Relaxed point defects in PtMgCdO4 (Imma)

Each is one defect in a periodic cell, named by the atoms that it adds and removes. Nearby atoms may have rearranged, and its site needn't be the most stable one. Unless it was free, the lattice is the bulk crystal's, which may come from another functional.

Mg in place of one O atom (Cd12Mg13O47Pt12, charge +3, atomic moments summing to 0.8 μB), loosely relaxed in r2SCAN:
84
Lattice="6.1005 0 8.84 6.1005 0 -8.84 3.0503 9.4683 4.42" pbc="T T T"
Cd 6.082 1.581 -5.715
O 7.836 4.739 -4.547
Pt 9.109 6.332 -4.464
Pt 9.137 3.145 -4.415
O 4.312 1.55 -4.347
O 7.837 1.568 -4.322
Cd 6.062 4.617 -3.174
O 2.967 0.087 -2.458
O 9.191 6.526 -2.459
O 9.111 2.88 -2.394
Mg 7.608 7.864 -2.378
O 9.153 9.248 -2.441
O 9.202 0.006 -2.326
Mg 4.549 1.517 -2.219
Mg 7.599 1.522 -2.205
Mg 10.663 1.632 -2.194
O 6.127 6.457 -2.121
O 6.096 0.11 -1.998
O 6.07 2.847 -2.028
Cd 9.116 4.726 -1.316
O 7.357 7.853 -0.313
O 4.792 1.522 -0.088
O 7.361 1.539 -0.125
O 1.283 1.596 -0.078
O 10.909 1.594 -0.09
Pt 6.097 6.273 -0.117
Pt 6.078 3.117 -0.012
Pt 12.184 3.18 0.035
O 10.849 7.913 -0.017
Pt 12.183 9.465 0.039
O 4.796 4.713 0.074
O 7.379 4.702 0.085
O 10.865 4.746 0.15
Pt 12.158 6.329 0.143
Cd 8.85 7.913 1.127
Cd 9.099 1.552 1.214
Cd 3.058 1.549 1.297
Cd 4.183 7.85 1.708
O 6.069 3.385 2.01
O 6.008 6.184 1.967
O 12.164 3.477 2.07
Mg 10.482 4.521 2.18
Mg 1.601 4.614 2.209
Mg 4.58 4.695 2.192
Mg 7.553 4.727 2.21
O 2.759 6.301 2.337
O 8.997 3.317 2.404
O 3.087 3.378 2.399
O 9.234 6.146 2.414
Cd 11.196 7.565 2.565
Cd 6.077 1.589 3.145
Cd 6.368 7.889 3.313
O 7.804 4.715 4.348
O 10.406 4.695 4.289
O 4.317 4.756 4.307
O 13.91 7.911 4.319
Pt 9.098 3.116 4.428
O 4.343 7.896 4.42
O 7.837 1.527 4.513
Pt 9.123 6.26 4.49
O 10.429 7.832 4.542
Pt 9.145 9.433 4.471
O 4.327 1.569 4.551
O 7.888 7.852 4.715
Cd 6.046 4.75 5.744
O 9.137 2.868 6.446
O 9.149 6.47 6.484
O 9.19 9.235 6.478
Mg 7.601 1.569 6.624
Mg 10.7 7.845 6.56
Mg 4.58 7.902 6.638
O 12.218 9.226 6.728
O 6.022 0.123 6.766
Mg 7.689 7.889 6.818
O 6.096 2.928 6.859
O 6.12 6.56 6.9
O 6.117 9.24 6.88
Cd 9.101 4.66 7.594
O 10.927 7.85 8.549
Pt 12.192 9.435 8.727
Pt 6.093 0.014 8.822
O 7.354 4.772 9.028
O 7.392 7.897 8.983
Mg 7.716 8.131 11.039

Mg in place of one O atom (Cd12Mg13O47Pt12, charge -1, atomic moments summing to 0.9 μB), loosely relaxed in r2SCAN:
84
Lattice="6.1005 0 8.84 6.1005 0 -8.84 3.0503 9.4683 4.42" pbc="T T T"
Pt 6.103 0.016 -8.76
Mg 7.591 4.69 -6.54
Mg 7.426 1.578 -6.061
Cd 4.92 1.579 -5.423
O 7.91 4.694 -4.458
Pt 9.145 6.325 -4.371
O 6.705 1.577 -4.252
Cd 6.073 4.724 -3.227
O 3.113 0.251 -2.37
O 9.196 0.257 -2.364
Mg 7.566 1.578 -2.406
O 9.196 2.9 -2.365
Mg 4.677 1.579 -2.3
O 9.133 6.604 -2.339
O 9.161 9.458 -2.287
Mg 7.572 7.91 -2.184
Mg 10.721 1.579 -2.135
Mg 10.641 7.936 -2.119
O 6.138 0.168 -2.006
O 6.139 2.989 -2.007
O 6.07 6.517 -2.049
Cd 9.134 4.738 -1.29
O 4.906 1.578 -0.26
O 7.419 1.578 -0.198
O 7.318 7.867 -0.102
O 1.33 1.579 0.049
O 10.907 1.579 -0.034
Pt 6.136 3.167 -0.028
Pt 6.044 6.283 -0.018
O 10.961 7.931 -0.038
Pt 12.203 3.141 0.081
O 4.776 4.679 0.096
O 7.409 4.741 0.116
O 10.883 4.699 0.146
Pt 12.197 6.301 0.05
Cd 3.382 1.579 1.088
Cd 9.045 1.579 1.197
Cd 9.123 7.902 1.193
O 6.051 3.364 2.022
O 6.026 6.085 1.997
O 12.212 3.167 2.133
O 12.183 6.021 2.082
Mg 4.538 4.706 2.243
Mg 10.622 4.716 2.236
Mg 7.574 4.762 2.234
O 2.922 3.196 2.42
O 9.082 3.365 2.393
O 9.12 6.109 2.371
O 3.012 6.029 2.459
Cd 6.071 7.878 3.127
Cd 12.183 7.888 3.131
Cd 6.188 1.578 3.152
O 4.385 4.845 4.347
O 10.367 4.758 4.318
O 7.688 4.931 4.295
Pt 9.107 0.025 4.443
Pt 9.106 3.131 4.443
Pt 9.093 6.342 4.403
Pt 9.186 9.459 4.393
Pt 3.136 0.102 4.469
Pt 3.136 3.057 4.469
O 7.826 7.946 4.517
O 10.458 7.884 4.537
O 4.464 1.579 4.581
O 7.821 1.578 4.596
O 4.347 7.918 4.589
O 13.933 7.927 4.566
Cd 6.091 4.773 5.763
O 9.075 6.54 6.418
O 9.101 9.261 6.443
O 9.213 2.905 6.47
Mg 7.674 1.578 6.698
Mg 7.588 7.92 6.663
Mg 10.624 7.863 6.654
O 12.132 9.261 6.813
O 5.972 9.43 6.84
O 6.15 0.204 6.898
O 6.151 2.954 6.897
O 6.062 6.597 6.879
Cd 9.121 4.747 7.547
O 10.739 7.694 8.715
O 7.436 7.782 8.767
O 7.398 4.707 9.009
Cd 9.142 7.853 10.183

Mg in place of one O atom (Cd12Mg13O47Pt12, charge -3, atomic moments summing to 1 μB), loosely relaxed in r2SCAN:
84
Lattice="6.1005 0 8.84 6.1005 0 -8.84 3.0503 9.4683 4.42" pbc="T T T"
Pt 6.118 0.032 -8.749
O 6.144 0.01 -6.69
Mg 7.612 4.698 -6.537
Mg 7.405 1.62 -5.812
O 7.924 4.722 -4.447
Pt 9.165 6.347 -4.363
O 6.398 1.614 -4.126
Cd 6.044 4.671 -3.273
O 3.165 0.229 -2.352
O 9.184 0.26 -2.355
Mg 4.753 1.582 -2.399
Mg 7.575 1.584 -2.417
O 9.194 2.907 -2.348
O 9.149 6.625 -2.324
Mg 7.556 7.88 -2.191
O 6.076 6.473 -2.108
Mg 10.667 7.938 -2.116
O 6.174 0.155 -1.978
O 6.175 3.005 -1.963
Cd 9.141 4.748 -1.289
O 4.895 1.576 -0.246
O 7.438 1.577 -0.196
Pt 6.015 6.226 -0.066
O 7.294 7.803 -0.129
Pt 6.146 0.003 -0.007
O 1.347 1.581 0
O 10.902 1.58 -0.023
Pt 6.144 3.148 0.004
O 10.97 7.907 -0.031
Pt 6.096 9.445 0.044
Pt 12.217 3.131 0.087
O 4.766 4.621 0.112
O 7.44 4.716 0.131
Pt 12.214 6.283 0.057
O 10.877 4.674 0.16
Cd 3.327 1.567 1.096
Cd 9.011 1.575 1.215
Cd 9.096 7.941 1.153
O 5.992 6.082 1.928
O 12.229 3.164 2.147
O 6.057 3.349 2.057
O 12.196 6.008 2.097
Mg 10.609 4.736 2.228
Mg 7.565 4.783 2.228
Mg 4.543 4.703 2.28
O 9.124 6.14 2.31
O 2.93 3.214 2.424
O 9.082 3.383 2.394
O 3.014 6.049 2.475
Cd 6.101 7.821 3.129
Cd 12.197 7.888 3.126
Cd 6.209 1.573 3.224
Cd 10.909 1.569 3.285
O 7.499 5.217 4.174
O 10.344 4.815 4.289
O 4.472 4.967 4.336
Pt 9.069 6.396 4.349
Pt 3.093 0.094 4.472
Pt 3.1 3.07 4.48
Pt 9.146 3.173 4.463
O 10.494 7.905 4.543
O 7.821 7.999 4.525
O 4.45 1.578 4.591
O 7.885 1.574 4.617
O 4.363 7.942 4.592
O 13.93 7.957 4.582
Cd 6.139 4.751 5.75
O 9.045 6.539 6.344
O 9.266 2.927 6.488
O 9.119 9.271 6.465
Mg 10.618 7.833 6.643
Mg 4.617 1.579 6.69
Mg 7.728 1.578 6.687
Mg 7.596 7.919 6.697
O 12.136 9.233 6.814
O 6.016 9.385 6.838
O 6.158 0.21 6.905
O 6.161 2.944 6.904
O 6.064 6.572 6.895
Cd 9.151 4.802 7.549
O 10.547 7.404 8.591
O 7.522 7.661 8.755
O 7.412 4.688 9.012
Cd 9.189 7.873 10.169

Mg in place of one Pt atom (Cd12Mg13O48Pt11, charge -1, atomic moments summing to 0.9 μB), loosely relaxed in r2SCAN:
84
Lattice="6.1005 0 8.84 6.1005 0 -8.84 3.0503 9.4683 4.42" pbc="T T T"
Cd 6.092 1.527 -5.746
O 7.836 4.718 -4.521
Pt 9.147 6.319 -4.416
O 4.348 1.584 -4.333
O 7.847 1.579 -4.338
Cd 6.106 4.747 -3.138
O 3.071 0.214 -2.4
O 9.12 0.212 -2.402
O 9.148 2.921 -2.414
O 9.153 6.502 -2.414
O 9.146 9.208 -2.381
Mg 7.633 7.911 -2.253
Mg 4.572 1.578 -2.209
Mg 7.621 1.575 -2.212
Mg 10.687 1.552 -2.172
O 6.097 0.231 -2.023
O 6.099 2.935 -2.021
O 6.098 6.544 -2.019
Cd 9.156 4.706 -1.272
O 4.805 1.578 -0.086
O 7.393 1.578 -0.088
O 1.327 1.657 -0.098
O 10.867 1.651 -0.107
O 7.388 7.887 -0.1
O 10.904 7.89 -0.098
Pt 6.099 -0.001 -0.002
Pt 6.099 3.154 0.002
Pt 6.099 6.313 -0.003
Pt 12.199 9.467 0
O 4.8 4.732 0.094
O 7.398 4.732 0.09
O 10.894 4.749 0.094
Cd 3.003 1.587 1.256
Cd 9.198 1.588 1.259
Cd 9.144 7.9 1.268
O 6.101 3.375 2.026
O 12.199 3.376 2.002
O 6.107 6.083 2.017
O 12.194 6.074 2.015
Mg 4.586 4.738 2.214
Mg 7.624 4.735 2.209
Mg 10.662 4.732 2.203
O 3.054 3.395 2.403
O 9.141 3.386 2.401
O 3.05 6.093 2.415
O 9.148 6.095 2.392
Cd 6.103 1.569 3.15
Cd 6.049 7.882 3.159
Cd 12.246 7.882 3.161
O 4.356 4.721 4.323
O 7.853 4.738 4.328
O 10.448 4.737 4.324
Pt 9.149 0.002 4.418
Pt 3.048 3.15 4.417
Pt 9.149 3.154 4.42
Pt 9.15 6.317 4.416
O 4.343 1.578 4.516
O 7.859 1.582 4.518
O 4.38 7.818 4.525
O 13.921 7.813 4.516
O 7.854 7.891 4.506
O 10.445 7.891 4.504
Cd 6.093 4.763 5.69
O 9.151 2.925 6.436
O 9.15 6.534 6.439
O 9.152 9.238 6.44
Mg 4.561 7.917 6.59
Mg 7.628 7.894 6.63
Mg 10.677 7.891 6.627
Mg 7.615 1.558 6.671
O 6.102 0.261 6.799
O 6.096 2.967 6.832
O 6.1 6.548 6.832
O 6.128 9.257 6.821
O 12.177 9.255 6.818
Cd 9.142 4.722 7.556
Mg 6.099 0.001 8.839
Pt 6.099 3.15 8.833
Pt 6.102 6.32 8.842
O 7.403 7.89 8.756
O 10.903 7.886 8.751
O 7.411 4.75 8.939
Cd 9.157 7.942 10.164
Mg 7.624 4.735 11.049

Cd in place of one O atom (Cd13Mg12O47Pt12, charge +2), loosely relaxed in r2SCAN:
84
Lattice="6.1005 0 8.84 6.1005 0 -8.84 3.0503 9.4683 4.42" pbc="T T T"
Cd 7.257 1.579 -5.551
O 7.917 4.74 -4.494
Pt 9.157 0.046 -4.352
Pt 9.16 3.112 -4.352
O 4.348 1.579 -4.341
Cd 6.154 4.776 -3.152
O 3.018 0.223 -2.387
O 9.107 0.232 -2.345
Mg 4.566 1.578 -2.263
O 9.107 2.925 -2.345
O 9.233 6.564 -2.348
O 9.282 9.372 -2.304
Mg 7.625 1.578 -2.161
Mg 7.706 7.864 -2.163
O 6.09 0.217 -2.089
Mg 10.643 1.578 -2.057
O 6.09 2.939 -2.089
O 6.155 6.566 -2.015
Cd 9.239 4.743 -1.237
O 4.842 1.577 -0.2
O 7.38 1.578 -0.197
O 1.374 1.579 -0.103
Pt 6.112 3.168 -0.077
O 7.412 7.896 -0.06
O 10.966 7.885 -0.074
Pt 0.088 0.007 0.036
O 10.981 1.579 -0.004
Pt 6.126 6.309 0.004
Pt 6.101 9.455 0.035
O 4.831 4.732 0.098
O 7.42 4.728 0.072
O 10.993 4.722 0.154
Cd 3.183 1.578 1.137
Cd 9.202 7.849 1.267
Cd 8.096 1.579 1.782
O 6.214 3.296 1.979
O 6.143 6.052 2.023
O 12.334 3.254 2.117
O 12.284 6.062 2.073
Cd 10.779 1.579 2.239
Mg 1.618 4.738 2.246
Mg 4.642 4.711 2.235
Mg 7.682 4.759 2.198
Mg 10.756 4.762 2.258
O 3.138 3.307 2.439
O 9.242 3.327 2.41
O 3.137 6.061 2.45
O 9.205 6.059 2.405
Cd 6.134 7.866 3.13
Cd 5.777 1.578 3.216
Cd 12.288 7.883 3.184
O 7.871 4.745 4.327
Pt 9.163 9.457 4.343
O 7.832 1.579 4.446
O 4.395 4.731 4.391
O 10.463 4.729 4.361
Pt 9.177 6.314 4.425
Pt 9.152 3.171 4.457
Pt 3.122 6.309 4.467
O 7.882 7.892 4.519
O 10.47 7.897 4.492
O 4.423 7.889 4.562
O 14.043 7.905 4.573
O 4.324 1.578 4.699
Cd 6.165 4.761 5.757
O 9.193 6.573 6.444
O 9.264 9.329 6.399
O 9.119 2.933 6.454
Mg 7.603 1.578 6.616
Mg 10.733 7.867 6.619
Mg 4.668 7.888 6.666
Mg 7.692 7.915 6.655
O 12.291 9.299 6.828
O 6.088 0.211 6.871
O 6.087 2.945 6.871
O 6.187 6.565 6.871
O 6.189 9.318 6.859
Cd 9.184 4.76 7.55
O 10.921 7.88 8.747
O 7.444 7.897 8.811
Pt 6.188 3.15 8.875
Pt 6.173 6.317 8.888
O 7.474 4.738 8.982
Cd 9.214 7.865 10.176

Cd in place of one O atom (Cd13Mg12O47Pt12, charge -2), loosely relaxed in r2SCAN:
84
Lattice="6.1005 0 8.84 6.1005 0 -8.84 3.0503 9.4683 4.42" pbc="T T T"
Cd 7.071 1.573 -4.738
O 7.945 4.819 -4.483
Pt 9.134 3.165 -4.359
Pt 9.144 9.463 -4.398
O 4.32 1.565 -4.259
Cd 6.159 4.703 -3.195
O 2.987 0.189 -2.357
O 9.23 6.564 -2.362
O 9.214 9.251 -2.369
O 9.071 0.224 -2.315
O 9.073 2.903 -2.314
Mg 4.512 1.566 -2.18
Mg 10.605 1.563 -2.168
Mg 7.679 7.842 -2.198
Mg 7.612 1.564 -2.07
O 6.133 6.527 -2.074
O 6.034 0.209 -2.021
O 6.037 2.92 -2.023
Cd 9.2 4.742 -1.286
O 1.295 1.563 -0.083
O 4.72 1.565 -0.078
O 7.268 1.566 -0.128
O 10.998 7.775 -0.064
O 7.403 7.857 -0.097
O 10.822 1.56 0.03
Pt 12.189 3.129 0.031
Pt 6.031 3.16 -0.001
Pt 6.118 6.285 -0.039
Pt 6.075 9.43 0.046
O 4.794 4.743 0.111
O 7.409 4.694 0.07
O 10.884 4.697 0.147
Pt 12.187 9.429 0.06
Cd 9.212 7.897 1.222
Cd 8.705 1.567 1.336
Cd 3.001 1.563 1.362
O 6.162 3.349 2.037
O 6.159 6.084 1.951
O 12.263 3.335 2.059
O 12.28 6.028 2.059
Mg 7.659 4.737 2.191
Mg 10.728 4.75 2.223
Mg 1.612 4.716 2.257
Mg 4.638 4.76 2.273
O 9.185 6.073 2.344
O 9.228 3.33 2.42
O 3.142 3.396 2.435
O 3.104 6.114 2.433
Cd 11.112 1.556 2.488
Cd 12.249 7.852 3.132
Cd 5.953 1.566 3.224
Cd 6.098 7.813 3.161
O 4.67 5.126 4.243
O 10.455 4.741 4.322
O 7.833 4.793 4.28
Pt 9.17 6.312 4.381
Pt 3.141 6.369 4.435
Pt 9.084 9.44 4.421
O 7.834 1.566 4.526
Pt 9.126 3.171 4.467
O 7.847 7.856 4.531
O 10.46 7.904 4.49
O 4.401 7.966 4.543
O 4.29 1.564 4.599
O 13.936 7.897 4.564
Cd 6.129 4.689 5.719
O 9.212 6.514 6.368
O 9.088 2.943 6.484
O 9.214 9.25 6.458
Mg 7.578 1.565 6.644
Mg 10.709 7.863 6.611
Mg 7.69 7.836 6.694
Mg 4.664 7.878 6.676
O 6.042 0.234 6.838
O 6.041 2.894 6.843
O 12.281 9.271 6.838
O 6.155 6.48 6.853
O 6.194 9.198 6.854
Cd 9.142 4.789 7.584
O 7.734 7.447 8.655
O 10.884 7.808 8.701
Pt 6.193 6.224 8.857
O 7.449 4.623 8.967
Cd 9.175 7.907 10.139

Cd in place of one O atom (Cd13Mg12O47Pt12, charge +1, atomic moments summing to 1 μB), loosely relaxed in r2SCAN:
84
Lattice="6.1005 0 8.84 6.1005 0 -8.84 3.0503 9.4683 4.42" pbc="T T T"
Cd 7.223 1.579 -5.473
O 7.921 4.802 -4.497
Pt 9.107 3.145 -4.351
Pt 9.107 0.014 -4.35
O 4.36 1.579 -4.334
Cd 6.173 4.773 -3.155
O 3.013 0.22 -2.388
O 9.242 6.58 -2.35
O 9.075 0.22 -2.334
O 9.075 2.936 -2.334
O 9.276 9.376 -2.306
Mg 4.553 1.578 -2.248
Mg 7.615 1.578 -2.173
Mg 7.712 7.871 -2.171
O 6.068 0.214 -2.08
Mg 10.612 1.579 -2.082
O 6.068 2.942 -2.08
O 6.162 6.569 -2.022
Cd 9.253 4.753 -1.251
O 4.825 1.578 -0.178
O 7.368 1.578 -0.195
O 1.379 1.579 -0.108
Pt 6.104 3.168 -0.068
O 10.971 7.824 -0.077
O 7.422 7.902 -0.064
Pt 0.079 0.021 0.032
O 10.96 1.579 -0.016
Pt 6.14 6.309 -0.001
Pt 6.109 9.46 0.032
O 4.835 4.741 0.106
O 7.424 4.721 0.068
O 10.979 4.703 0.159
Cd 3.159 1.579 1.188
Cd 9.222 7.851 1.265
Cd 8.07 1.579 1.8
O 6.223 3.287 1.987
O 6.163 6.061 2.011
O 12.327 3.25 2.115
O 12.293 6.046 2.071
Cd 10.779 1.579 2.23
Mg 1.633 4.741 2.247
Mg 7.689 4.755 2.196
Mg 10.763 4.755 2.25
Mg 4.649 4.73 2.261
O 3.142 3.337 2.435
O 9.243 3.321 2.41
O 3.144 6.087 2.446
O 9.212 6.056 2.399
Cd 6.133 7.861 3.138
Cd 5.727 1.578 3.238
Cd 12.303 7.872 3.169
O 7.888 4.742 4.324
O 4.491 4.853 4.344
O 7.831 1.578 4.445
O 10.472 4.723 4.357
Pt 9.19 6.315 4.42
Pt 9.155 9.456 4.351
Pt 9.158 3.165 4.454
Pt 3.145 6.338 4.459
O 7.885 7.883 4.525
O 10.475 7.903 4.488
O 4.433 7.924 4.565
O 14.029 7.923 4.578
O 4.255 1.579 4.693
Cd 6.156 4.747 5.739
O 9.213 6.565 6.431
O 9.273 9.338 6.407
O 9.114 2.937 6.454
Mg 7.596 1.578 6.617
Mg 10.739 7.87 6.616
Mg 4.682 7.885 6.668
Mg 7.699 7.896 6.681
O 12.293 9.305 6.828
O 6.079 0.219 6.867
O 6.079 2.938 6.867
O 6.194 6.539 6.867
O 6.191 9.289 6.856
Cd 9.184 4.764 7.558
O 10.939 7.883 8.743
O 7.541 7.774 8.764
Pt 6.18 3.137 8.873
Pt 6.195 6.289 8.881
O 7.484 4.702 8.985
Cd 9.206 7.879 10.158

Cd in place of one Pt atom (Cd13Mg12O48Pt11, charge -2), loosely relaxed in r2SCAN:
84
Lattice="6.1005 0 8.84 6.1005 0 -8.84 3.0503 9.4683 4.42" pbc="T T T"
Cd 6.1 1.564 -5.771
O 7.812 4.682 -4.536
Pt 9.13 3.134 -4.443
Pt 9.145 6.244 -4.392
O 4.348 1.583 -4.341
O 7.83 1.566 -4.333
Cd 6.119 4.748 -3.139
O 3.061 0.23 -2.397
O 9.138 0.223 -2.4
O 9.123 2.911 -2.432
O 9.146 6.445 -2.371
Mg 4.573 1.579 -2.215
Mg 7.623 1.569 -2.214
Mg 7.637 7.852 -2.206
Mg 10.657 7.86 -2.207
O 9.143 9.142 -2.185
O 6.095 0.227 -2.023
O 6.098 2.931 -2.02
O 6.073 6.528 -1.993
Cd 9.167 4.657 -1.246
O 1.41 1.811 -0.176
O 10.785 1.817 -0.171
O 4.799 1.571 -0.094
O 7.399 1.574 -0.089
O 7.371 7.869 -0.073
O 10.92 7.888 -0.079
Pt 6.1 0.005 0.001
Pt 6.095 3.14 0.006
Pt 6.082 6.306 0.016
Pt 6.098 9.463 0.001
O 4.793 4.715 0.097
O 7.384 4.724 0.101
O 10.881 4.799 0.118
Cd 9.153 7.905 1.248
Cd 2.995 1.572 1.254
Cd 9.203 1.58 1.269
O 6.103 3.365 2.028
O 12.195 3.403 2.011
O 6.099 6.068 2.033
O 12.198 6.097 2.034
Mg 4.571 4.718 2.213
Mg 7.624 4.734 2.209
Mg 13.724 4.734 2.209
Mg 10.677 4.751 2.204
O 3.049 3.373 2.383
O 9.148 3.4 2.387
O 3.052 6.065 2.406
O 9.144 6.104 2.391
Cd 6.048 7.888 3.149
Cd 6.1 1.564 3.168
Cd 12.251 7.897 3.164
O 4.363 4.672 4.299
O 7.858 4.744 4.317
O 10.462 4.753 4.32
Pt 3.051 0.008 4.413
Pt 9.167 3.171 4.405
Pt 9.153 6.318 4.416
O 4.336 1.584 4.496
O 7.883 1.6 4.491
O 7.856 7.895 4.506
O 10.443 7.898 4.511
O 4.465 7.652 4.587
O 13.836 7.66 4.594
Cd 6.077 4.811 5.664
O 9.177 2.941 6.412
O 9.151 6.538 6.438
O 9.153 9.241 6.442
O 6.106 0.328 6.604
Mg 4.591 1.609 6.624
Mg 7.613 1.618 6.624
Mg 7.626 7.9 6.632
Mg 10.676 7.889 6.632
O 6.103 3.023 6.79
O 6.125 6.558 6.849
O 6.11 9.245 6.813
O 12.188 9.239 6.817
Cd 9.132 4.721 7.557
Cd 6.099 0 8.84
Pt 6.101 3.233 8.81
O 7.413 7.905 8.752
O 10.893 7.885 8.759
Pt 6.119 6.33 8.858
O 7.44 4.787 8.954
Cd 9.146 7.904 10.189

Cd in place of one Pt atom (Cd13Mg12O48Pt11, charge -1, atomic moments summing to 0.9 μB), loosely relaxed in r2SCAN:
84
Lattice="6.1005 0 8.84 6.1005 0 -8.84 3.0503 9.4683 4.42" pbc="T T T"
Cd 6.1 1.577 -5.747
O 7.821 4.687 -4.528
Pt 9.133 3.132 -4.44
Pt 9.149 6.244 -4.397
O 4.352 1.578 -4.342
O 7.834 1.562 -4.337
Cd 6.107 4.74 -3.136
O 3.05 0.231 -2.397
O 9.148 0.225 -2.395
O 9.122 2.918 -2.427
O 9.148 6.469 -2.375
O 9.145 9.171 -2.281
Mg 4.575 1.578 -2.214
Mg 7.621 1.569 -2.213
Mg 7.623 7.844 -2.211
O 6.096 0.225 -2.023
O 6.098 2.928 -2.02
O 6.072 6.528 -1.999
Cd 9.157 4.674 -1.253
O 1.397 1.811 -0.155
O 10.798 1.817 -0.152
O 4.802 1.573 -0.094
O 7.396 1.575 -0.091
O 7.38 7.878 -0.082
O 10.906 7.892 -0.086
Pt 6.098 0.002 -0.001
Pt 6.097 3.147 0.002
Pt 6.083 6.307 0.013
Pt 12.198 9.466 0.003
O 4.795 4.722 0.097
O 7.385 4.73 0.098
O 10.89 4.79 0.105
Cd 3.025 1.579 1.267
Cd 9.174 1.583 1.278
Cd 9.15 7.896 1.267
O 6.102 3.374 2.023
O 12.196 3.396 2.005
O 6.1 6.073 2.029
O 12.199 6.091 2.029
Mg 4.574 4.722 2.213
Mg 7.624 4.735 2.209
Mg 10.674 4.747 2.205
O 3.049 3.379 2.388
O 9.149 3.397 2.389
O 3.052 6.074 2.411
O 9.146 6.096 2.394
Cd 6.075 7.887 3.14
Cd 6.099 1.574 3.151
Cd 12.222 7.89 3.151
O 4.359 4.677 4.312
O 7.863 4.739 4.32
O 10.455 4.746 4.321
Pt 9.149 0 4.42
Pt 9.165 3.164 4.406
Pt 9.153 6.319 4.417
O 4.341 1.575 4.503
O 7.869 1.592 4.5
O 7.854 7.893 4.509
O 10.445 7.897 4.512
O 4.451 7.653 4.57
O 13.852 7.658 4.573
Cd 6.091 4.795 5.671
O 9.176 2.942 6.417
O 9.15 6.541 6.438
O 9.153 9.244 6.441
Mg 4.575 1.617 6.63
Mg 7.626 1.626 6.629
Mg 4.573 7.853 6.628
Mg 7.628 7.9 6.631
Mg 10.674 7.891 6.632
O 6.104 0.299 6.698
O 6.1 3 6.791
O 6.127 6.552 6.844
O 6.101 9.245 6.816
O 12.199 9.238 6.816
Cd 9.141 4.729 7.554
Cd 6.099 0.001 8.839
Pt 6.101 3.224 8.812
O 7.415 7.906 8.754
O 10.896 7.892 8.76
O 7.427 4.782 8.945
Pt 6.114 6.336 8.856
Cd 9.148 7.893 10.165
Mg 7.624 4.735 11.049

Pt in place of one O atom (Cd12Mg12O47Pt13, charge +2), loosely relaxed in r2SCAN:
84
Lattice="6.1005 0 8.84 6.1005 0 -8.84 3.0503 9.4683 4.42" pbc="T T T"
Cd 6.07 1.515 -5.674
O 7.827 4.659 -4.542
O 7.878 1.581 -4.386
Pt 9.041 6.308 -4.44
O 4.328 1.553 -4.321
Cd 6.095 4.738 -3.144
O 9.155 0.342 -2.486
O 9.185 6.494 -2.457
O 3.04 0.205 -2.399
O 9.14 2.976 -2.446
O 9.142 9.213 -2.398
Mg 7.595 1.64 -2.288
Mg 4.571 1.56 -2.215
Mg 7.631 7.858 -2.158
O 6.119 0.225 -2.029
O 6.078 2.933 -2.034
O 6.103 6.518 -1.996
Cd 9.189 4.735 -1.262
O 7.427 1.527 -0.121
O 1.266 1.569 -0.11
O 4.828 1.575 -0.12
O 10.859 1.577 -0.103
O 7.404 7.865 -0.071
O 10.932 7.889 -0.146
Pt 12.173 0.002 0.007
Pt 6.138 3.134 -0.016
Pt 12.18 3.15 -0.024
Pt 6.114 6.284 0.015
Pt 6.096 9.441 0.009
O 4.827 4.699 0.113
O 7.426 4.726 0.093
O 10.931 4.76 0.137
Cd 3.068 1.506 1.201
Cd 9.195 7.908 1.257
Cd 9.128 1.587 1.354
O 6.219 3.324 2.005
O 12.174 3.325 2.008
O 6.085 6.054 2.043
Mg 1.611 4.359 2.141
Mg 4.725 4.587 2.209
Mg 10.645 4.588 2.218
Mg 7.67 4.737 2.195
O 3.195 3.319 2.347
O 9.132 3.365 2.42
O 9.322 6.098 2.397
O 2.435 6.233 2.391
Pt 12.635 6.596 2.434
Cd 6.128 1.525 3.118
Cd 6.077 7.879 3.139
Cd 12.103 8.834 3.739
O 4.296 4.788 4.236
O 7.859 4.723 4.299
O 10.44 4.7 4.339
Pt 3.067 0.004 4.353
Pt 3.076 3.147 4.387
Pt 9.135 3.13 4.437
Pt 9.157 6.28 4.42
Pt 9.126 9.446 4.416
O 7.848 1.544 4.519
O 4.373 1.576 4.465
O 4.268 7.868 4.46
O 7.846 7.86 4.484
O 10.408 7.865 4.578
O 13.898 7.913 4.597
Cd 6.076 4.722 5.627
O 9.141 2.897 6.447
O 9.105 6.488 6.433
O 9.123 9.2 6.43
Mg 4.589 1.641 6.57
Mg 7.617 1.57 6.626
Mg 4.568 7.874 6.584
Mg 7.603 7.853 6.572
Mg 10.639 7.838 6.675
O 6.069 0.247 6.831
O 6.101 2.953 6.802
O 6.056 6.503 6.761
O 6.09 9.211 6.769
O 12.182 9.203 6.807
Cd 9.182 4.694 7.553
O 7.422 7.906 8.641
Pt 6.147 6.331 8.801
O 10.909 7.851 8.767
O 7.405 4.702 8.934
Cd 9.142 8.01 10.026
